Relaxed structures from a DFT study of an interstitial O2 molecule in amorphous Ga2O3

They can include metastable forms and reference structures, such as a clean host or a free molecule. Learned potentials proposed many of the starting structures, and made any amorphous part.

A periodic cell (Ga72O110, charge -2), relaxed in HSE06:
182
Lattice="12.9577 0 0 0 12.9577 0 0 0 12.9577" pbc="T T T"
Ga 9.076 2.018 0.066
O 11.728 12.275 0.188
O 1.622 5.226 0.264
O 8.019 7.145 0.311
O 10.388 9.003 0.351
Ga 8.096 11.839 0.389
O 10.552 3.021 0.615
O 4.964 10.914 0.599
Ga 3.949 2.061 0.679
O 2.332 2.877 0.72
O 0.066 7.572 0.705
O 2.829 8.088 0.736
Ga 0.527 11.878 0.695
O 8.019 3.349 0.802
O 9.204 0.445 0.859
Ga 6.243 3.76 0.867
Ga 9.544 4.622 0.935
O 5.715 8.26 0.897
O 11.413 5.402 1.006
O 6.175 5.418 1.649
Ga 1.272 8.56 1.642
O 1.009 10.329 1.619
O 9.228 11.089 1.79
O 6.92 12.319 1.84
Ga 1.695 4.306 1.929
Ga 4.256 8.32 1.924
Ga 10.648 12.513 1.889
O 5.291 2.414 1.963
Ga 11.521 2.961 2.138
Ga 8.141 6.984 2.134
Ga 12.246 6.542 2.222
Ga 10.421 9.584 2.213
O 0.926 12.704 2.285
O 11.654 1.123 2.44
Ga 5.48 11.243 2.373
O 0.356 3.098 2.496
O 9.094 5.431 2.482
O 11.613 11.024 2.602
O 1.037 5.976 2.703
O 9.081 8.419 2.816
O 11.829 8.297 2.855
O 4.434 9.8 3.026
O 4.589 12.755 3.013
O 4.135 6.897 3.075
Ga 0.579 1.32 3.15
O 3.039 4.39 3.195
Ga 5.765 1.231 3.257
Ga 5.686 5.952 3.34
Ga 0.396 11.071 3.299
Ga 8.159 12.241 3.254
O 1.976 8.383 3.387
O 7.092 7.069 3.635
O 10.511 3.137 3.661
O 9.831 12.828 3.668
O 11.496 5.665 3.757
Ga 2.422 6.479 3.788
O 7.434 1 3.93
O 2.311 1.465 3.954
O 7.017 11.035 4.056
O 2.157 11.328 4.142
Ga 2.98 9.694 4.189
Ga 3.209 12.832 4.239
Ga 10.862 1.274 4.31
Ga 3.336 3.002 4.337
Ga 9.696 4.803 4.278
O 8.087 3.839 4.628
Ga 8.722 7.95 4.619
O 4.856 1.959 4.739
Ga 11.825 8.434 4.723
O 12.655 0.814 4.766
O 5.359 4.95 4.842
O 12.057 6.433 4.825
O 12.949 10 4.818
O 10.137 9.238 5.05
Ga 8.26 2.064 5.211
O 9.465 6.41 5.296
O 2.693 6.612 5.584
Ga 6.711 4.17 5.837
O 7.615 8.725 5.831
Ga 7.343 10.682 5.795
O 4.183 12.587 5.807
O 9.909 1.643 5.877
O 2.918 3.811 5.891
O 3.594 9.523 5.888
Ga 4.037 5.446 6.137
Ga 5.536 1.035 6.354
O 6.884 2.391 6.428
O 12.754 2.975 6.393
Ga 0.375 1.149 6.49
O 10.285 4.392 6.544
Ga 0.425 10.499 6.547
Ga 11.026 6.183 6.568
O 11.763 8.068 6.618
O 6.802 12.634 6.631
Ga 4.411 10.994 6.67
O 4.843 7.141 6.827
Ga 10.272 9.745 6.823
O 8.864 11.069 6.793
O 1.134 12.164 6.808
Ga 6.254 8.272 6.936
O 5.962 10.139 6.946
Ga 3.138 8.062 7.089
O 1.366 9.004 7.112
Ga 10.999 2.691 7.213
O 7.337 5.13 7.242
O 2.042 1.516 7.341
O 12.772 5.772 7.316
O 11.686 10.878 7.321
O 4.798 4.31 7.43
Ga 3.308 2.983 7.52
Ga 0.376 7.495 7.627
O 11.9 0.908 7.672
Ga 0.445 4.119 7.7
O 4.582 1.573 7.896
Ga 8.001 12.297 7.979
Ga 9.05 4.775 8.059
Ga 2.36 12.802 8.051
O 2.191 6.923 8.275
O 3.7 11.532 8.269
O 2.14 4.155 8.45
O 10.198 6.237 8.398
O 9.837 8.964 8.419
Ga 11.308 12.332 8.399
O 9.547 2.917 8.467
Ga 6.135 4.695 8.702
O 6.924 8.039 8.669
O 9.569 0.008 8.838
O 4.177 8.755 8.832
O 12.22 3.341 8.91
O 12.559 8.007 9.242
Ga 8.256 9.177 9.311
O 7.622 10.915 9.348
O 7.109 0.597 9.406
Ga 2.769 5.659 9.507
Ga 5.447 1.498 9.571
O 7.867 4.88 9.558
O 4.834 5.892 9.642
Ga 10.691 7.6 9.562
Ga 5.4 7.67 9.694
Ga 3.68 10.303 9.659
O 1.653 12.684 9.724
Ga 9.463 1.678 9.764
O 5.606 3.316 9.913
O 1.884 9.951 9.922
O 11.92 11.757 10.105
Ga 0.994 8.378 10.384
Ga 12.539 2.537 10.48
O 4.26 0.514 10.593
Ga 0.696 11.222 10.598
Ga 7.618 12.22 10.642
O 9.169 8.349 10.703
O 11.083 1.378 10.806
O 2.972 4.396 10.911
O 2.073 6.993 10.911
O 4.741 10.667 11.095
O 1.275 2.049 11.184
Ga 8.155 4.294 11.22
Ga 2.416 0.565 11.259
O 8.58 2.412 11.253
Ga 4.83 4.467 11.319
O 11.458 6.988 11.325
O 5.998 8.053 11.363
Ga 10.971 12.561 11.509
O 12.726 4.041 11.6
O 0.048 9.508 11.572
O 9.209 12.088 11.575
O 6.643 4.989 12.009
O 9.648 4.99 12.046
Ga 1.66 3.714 12.07
Ga 11.521 5.315 12.098
O 1.389 12.085 12.089
O 6.678 12.628 12.132
Ga 4.844 12.28 12.168
O 4.418 5.99 12.482
Ga 11.891 8.391 12.48
Ga 8.758 8.65 12.462
Ga 5.757 9.601 12.457
O 5.03 3.095 12.574
Ga 2.702 6.567 12.607
O 7.592 10.085 12.569
Ga 6.141 6.685 12.833
O 3.529 0.429 12.95
